Relaxed crystal structures

NiTa2Se7 (C2/m), relaxed in r2SCAN:
{"group": "C2/m", "cell": {"a": 14.564, "b": 3.51, "c": 18.79, "beta": 108.62}, "sites": [["Ta", "4i", 0.3417, 0, 0.1011], ["Ta", "4i", 0.2696, 0, 0.4098], ["Ni", "4i", 0.8045, 0, 0.2878], ["Se", "4i", 0.6999, 0, 0.0525], ["Se", "4i", 0.9677, 0, 0.0839], ["Se", "4i", 0.9242, 0, 0.2047], ["Se", "4i", 0.2372, 0, 0.1999], ["Se", "4i", 0.4064, 0, 0.3587], ["Se", "4i", 0.6577, 0, 0.3284], ["Se", "4i", 0.8592, 0, 0.5102]]}

PtTa2Se7 (C2/m), relaxed in r2SCAN:
{"group": "C2/m", "cell": {"a": 14.869, "b": 3.566, "c": 18.956, "beta": 109.54}, "sites": [["Ta", "4i", 0.3417, 0, 0.1017], ["Ta", "4i", 0.266, 0, 0.4074], ["Pt", "4i", 0.8041, 0, 0.2894], ["Se", "4i", 0.7024, 0, 0.0513], ["Se", "4i", 0.9624, 0, 0.0834], ["Se", "4i", 0.9207, 0, 0.2063], ["Se", "4i", 0.2316, 0, 0.1947], ["Se", "4i", 0.411, 0, 0.3698], ["Se", "4i", 0.6515, 0, 0.3304], ["Se", "4i", 0.8524, 0, 0.5095]]}

KTa2Se6 (C2/m), relaxed in r2SCAN:
{"group": "C2/m", "cell": {"a": 27.558, "b": 3.589, "c": 9.926, "beta": 95.16}, "sites": [["Ta", "4i", 0.3046, 0, 0.8879], ["Ta", "4i", 0.8814, 0, 0.2308], ["K", "4i", 0.4376, 0, 0.5913], ["Se", "4i", 0.7922, 0, 0.0762], ["Se", "4i", 0.772, 0, 0.695], ["Se", "4i", 0.8565, 0, 0.7635], ["Se", "4i", 0.3928, 0, 0.0417], ["Se", "4i", 0.9637, 0, 0.3223], ["Se", "4i", 0.3419, 0, 0.3717]]}

NaTa2Se6 (C2/m), relaxed in r2SCAN:
{"group": "C2/m", "cell": {"a": 27.239, "b": 3.569, "c": 9.58, "beta": 104.31}, "sites": [["Ta", "4i", 0.2908, 0, 0.8599], ["Ta", "4i", 0.9053, 0, 0.1981], ["Na", "2b", 0, 0.5, 0], ["Na", "2d", 0, 0.5, 0.5], ["Se", "4i", 0.8001, 0, 0.0677], ["Se", "4i", 0.7389, 0, 0.6704], ["Se", "4i", 0.8267, 0, 0.7023], ["Se", "4i", 0.3924, 0, 0.9886], ["Se", "4i", 0.9959, 0, 0.2477], ["Se", "4i", 0.3864, 0, 0.3692]]}

NaTa2Se6 (C2/m), relaxed in r2SCAN:
{"group": "C2/m", "cell": {"a": 27.838, "b": 3.518, "c": 9.935, "beta": 97.01}, "sites": [["Ta", "4i", 0.2778, 0, 0.8412], ["Ta", "4i", 0.9165, 0, 0.7074], ["Na", "2b", 0, 0.5, 0], ["Na", "2d", 0, 0.5, 0.5], ["Se", "4i", 0.803, 0, 0.0298], ["Se", "4i", 0.7183, 0, 0.7041], ["Se", "4i", 0.798, 0, 0.6521], ["Se", "4i", 0.3856, 0, 0.8704], ["Se", "4i", 1.0018, 0, 0.76], ["Se", "4i", 0.3986, 0, 0.5209]]}

Na2Ta3Se9 (Amm2), relaxed in r2SCAN:
{"group": "Amm2", "cell": {"a": 3.595, "b": 20.909, "c": 9.416}, "sites": [["Ta", "2a", 0, 0, 0], ["Ta", "4e", 0.5, 0.1285, 0.2942], ["Na", "4d", 0, 0.2644, 0.0531], ["Se", "2b", 0.5, 0, 0.2055], ["Se", "4e", 0.5, 0.0553, 0.8273], ["Se", "4d", 0, 0.1243, 0.0882], ["Se", "4e", 0.5, 0.2434, 0.3013], ["Se", "4d", 0, 0.0975, 0.473]]}

K2Ta3Se9 (Amm2), relaxed in r2SCAN:
{"group": "Amm2", "cell": {"a": 3.616, "b": 21.618, "c": 10.594}, "sites": [["Ta", "2a", 0, 0, 0], ["Ta", "4e", 0.5, 0.1227, 0.264], ["K", "4d", 0, 0.2711, 0.0399], ["Se", "2b", 0.5, 0, 0.1805], ["Se", "4e", 0.5, 0.0535, 0.8461], ["Se", "4d", 0, 0.121, 0.0799], ["Se", "4e", 0.5, 0.233, 0.2828], ["Se", "4d", 0, 0.0898, 0.4192]]}

Na2Ta3Se9 (Pm), no spin, relaxed in r2SCAN:
{"group": "Pm", "cell": {"a": 11.346, "b": 3.564, "c": 9.35, "beta": 94.59}, "sites": [["Ta", "1a", 0, 0, 0], ["Ta", "1b", 0.802, 0.5, 0.663], ["Ta", "1b", 0.3565, 0.5, 0.1507], ["Na", "1a", 0.5124, 0, 0.8413], ["Na", "1a", 0.6107, 0, 0.3667], ["Se", "1b", 0.0278, 0.5, 0.8014], ["Se", "1b", 0.8772, 0.5, 0.1412], ["Se", "1b", 0.0822, 0.5, 0.2016], ["Se", "1a", 0.781, 0, 0.8664], ["Se", "1b", 0.5892, 0.5, 0.6141], ["Se", "1a", 0.8702, 0, 0.4946], ["Se", "1a", 0.2606, 0, 0.9725], ["Se", "1b", 0.558, 0.5, 0.1024], ["Se", "1a", 0.3422, 0, 0.344]]}

PdTa2Se5 (C2/m), relaxed in r2SCAN:
{"group": "C2/m", "cell": {"a": 13.154, "b": 3.432, "c": 15.945, "beta": 103.94}, "sites": [["Ta", "4i", 0.0721, 0.5, 0.1829], ["Ta", "4i", 0.1461, 0, 0.3762], ["Pd", "2a", 0, 0, 0], ["Pd", "2c", 0, 0, 0.5], ["Se", "4i", 0.35, 0, 0.4927], ["Se", "4i", 0.2452, 0.5, 0.3021], ["Se", "4i", 0.1687, 0, 0.1075], ["Se", "4i", 0.4242, 0.5, 0.126], ["Se", "4i", 0.4965, 0, 0.3179]]}

Na2Ta3Se9 (Imm2), relaxed in r2SCAN:
{"group": "Imm2", "cell": {"a": 3.583, "b": 19.535, "c": 10.471}, "sites": [["Ta", "2a", 0, 0, 0], ["Ta", "4d", 0, 0.6387, 0.7634], ["Na", "4d", 0, 0.2855, 0.0556], ["Se", "2b", 0, 0.5, 0.685], ["Se", "4d", 0, 0.5594, 0.3439], ["Se", "4d", 0, 0.1332, 0.0793], ["Se", "4d", 0, 0.7602, 0.7742], ["Se", "4d", 0, 0.1059, 0.4277]]}

K2Ta3Se9 (Cm), no spin, relaxed in r2SCAN:
{"group": "Cm", "cell": {"a": 26.721, "b": 3.625, "c": 8.987, "beta": 112.15}, "sites": [["Ta", "2a", 0, 0, 0], ["Ta", "2a", 0.0933, 0.5, 0.7698], ["Ta", "2a", 0.8745, 0.5, 0.5994], ["K", "2a", 0.2996, 0, 0.9291], ["K", "2a", 0.1592, 0, 0.4755], ["Se", "2a", 0.9886, 0.5, 0.7787], ["Se", "2a", 0.0563, 0.5, 0.215], ["Se", "2a", 0.9646, 0.5, 0.1639], ["Se", "2a", 0.103, 0, 0.9927], ["Se", "2a", 0.1865, 0.5, 0.8057], ["Se", "2a", 0.0531, 0, 0.5598], ["Se", "2a", 0.8907, 0, 0.8337], ["Se", "2a", 0.781, 0.5, 0.5325], ["Se", "2a", 0.8885, 0, 0.4212]]}

K2Ta3Se9 (Cm), no spin, relaxed in r2SCAN:
{"group": "Cm", "cell": {"a": 23.567, "b": 3.61, "c": 11.819, "beta": 121.42}, "sites": [["Ta", "2a", 0, 0, 0], ["Ta", "2a", 0.1288, 0.5, 0.8934], ["Ta", "2a", 0.8623, 0.5, 0.6245], ["K", "2a", 0.2888, 0, 0.2588], ["K", "2a", 0.2387, 0, 0.7559], ["Se", "2a", 0.9976, 0.5, 0.8359], ["Se", "2a", 0.0595, 0.5, 0.1977], ["Se", "2a", 0.9442, 0.5, 0.0818], ["Se", "2a", 0.1288, 0, 0.0583], ["Se", "2a", 0.2473, 0.5, 0.9963], ["Se", "2a", 0.0919, 0, 0.7169], ["Se", "2a", 0.8683, 0, 0.7962], ["Se", "2a", 0.7459, 0.5, 0.4884], ["Se", "2a", 0.898, 0, 0.5205]]}

K2Ta3Se9 (Cm), relaxed in r2SCAN:
{"group": "Cm", "cell": {"a": 23.567, "b": 3.61, "c": 11.823, "beta": 121.43}, "sites": [["Ta", "2a", 0, 0, 0], ["Ta", "2a", 0.1288, 0.5, 0.8935], ["Ta", "2a", 0.8623, 0.5, 0.6246], ["K", "2a", 0.2888, 0, 0.2589], ["K", "2a", 0.2388, 0, 0.7559], ["Se", "2a", 0.9976, 0.5, 0.8359], ["Se", "2a", 0.0595, 0.5, 0.1977], ["Se", "2a", 0.9442, 0.5, 0.0818], ["Se", "2a", 0.1288, 0, 0.0584], ["Se", "2a", 0.2473, 0.5, 0.9963], ["Se", "2a", 0.0919, 0, 0.717], ["Se", "2a", 0.8683, 0, 0.7962], ["Se", "2a", 0.7459, 0.5, 0.4885], ["Se", "2a", 0.8979, 0, 0.5205]]}

NaTaSe3 (Pnma), no spin, relaxed in r2SCAN:
{"group": "Pnma", "cell": {"a": 9.139, "b": 3.63, "c": 14.691}, "sites": [["Ta", "4c", 0.1866, 0.25, 0.0597], ["Na", "4c", 0.4153, 0.25, 0.8059], ["Se", "4c", 0.3083, 0.25, 0.203], ["Se", "4c", 0.172, 0.25, 0.4737], ["Se", "4c", 0.0065, 0.25, 0.8994]]}
